Relaxed point defects in ScTiN2 (R-3m)

Each is one defect in a periodic cell, named by the atoms that it adds and removes. Nearby atoms may have rearranged, and its site needn't be the most stable one. Unless it was free, the lattice is the bulk crystal's, which may come from another functional.

La in place of one Sc atom (LaN50Sc24Ti25), relaxed in r2SCAN:
100
Lattice="-7.6707 -4.4287 5.0513 0 8.8574 5.0513 -7.6707 4.4287 -5.0513" pbc="T T T"
Ti -9.238 3.524 -2.478
Ti -6.103 3.524 -2.478
Ti -7.671 6.238 -2.478
N -12.273 1.772 -1.334
N -9.214 1.767 -1.315
N -6.128 1.767 -1.315
N -3.069 1.772 -1.334
N -10.747 4.423 -1.315
N -7.671 4.429 -1.321
N -4.594 4.423 -1.315
N -9.205 7.096 -1.315
N -6.137 7.096 -1.315
N -7.671 9.743 -1.334
Sc -12.235 0 0
Sc -9.202 0 0
Sc -6.14 0 0
Sc -3.107 0 0
La 0 0 0
Sc -10.739 2.657 0.01
Sc -7.671 2.661 0.007
Sc -4.603 2.657 0.01
Sc -1.553 2.691 0
Sc -9.202 5.313 0.007
Sc -6.139 5.313 0.007
Sc -3.07 5.317 0
Sc -7.671 7.971 0.01
Sc -4.601 7.969 0
Sc -6.117 10.596 0
N -10.729 0.888 1.337
N -7.671 0.904 1.325
N -4.613 0.888 1.337
N -9.203 3.544 1.336
N -6.138 3.544 1.336
N -12.266 3.551 1.337
N -3.076 3.551 1.337
N -10.724 6.191 1.325
N -7.671 6.198 1.336
N -4.618 6.191 1.325
N -9.208 8.847 1.337
N -6.134 8.847 1.337
N -13.696 0.95 1.436
N -1.645 0.95 1.436
N -7.671 11.386 1.436
Ti -10.738 -0.884 2.526
Ti -7.671 -0.874 2.511
Ti -4.603 -0.884 2.526
Ti -12.263 1.777 2.54
Ti -9.203 1.775 2.526
Ti -6.138 1.775 2.526
Ti -3.078 1.777 2.54
Ti -13.806 4.429 2.526
Ti -10.735 4.429 2.526
Ti -7.671 4.429 2.526
Ti -4.606 4.429 2.526
Ti -1.536 4.429 2.526
Ti -12.263 7.08 2.511
Ti -9.203 7.083 2.526
Ti -6.138 7.083 2.526
Ti -3.078 7.08 2.511
Ti -10.738 9.742 2.526
Ti -7.671 9.732 2.54
Ti -4.603 9.742 2.526
N -7.671 -2.529 3.616
N -13.696 7.907 3.616
N -1.645 7.907 3.616
N -9.208 0.01 3.715
N -6.134 0.01 3.715
N -10.724 2.666 3.727
N -7.671 2.659 3.715
N -4.618 2.666 3.727
N -12.266 5.307 3.715
N -9.203 5.313 3.715
N -6.138 5.313 3.715
N -3.076 5.307 3.715
N -10.729 7.969 3.715
N -7.671 7.954 3.727
N -4.613 7.969 3.715
Sc -7.671 0.886 5.042
Sc -9.202 3.545 5.044
Sc -6.139 3.545 5.044
Sc -10.739 6.2 5.042
Sc -7.671 6.197 5.044
Sc -4.603 6.2 5.042
Sc -6.117 -1.738 5.051
Sc -4.601 0.889 5.051
Sc -3.07 3.54 5.051
Sc -1.553 6.167 5.051
N -7.671 -0.885 6.385
N -9.205 1.762 6.366
N -6.137 1.762 6.366
N -10.747 4.434 6.366
N -7.671 4.429 6.372
N -4.594 4.434 6.366
N -12.273 7.086 6.385
N -9.214 7.09 6.366
N -6.128 7.09 6.366
N -3.069 7.086 6.385
Ti -7.671 2.619 7.529
Ti -9.238 5.334 7.529
Ti -6.103 5.334 7.529
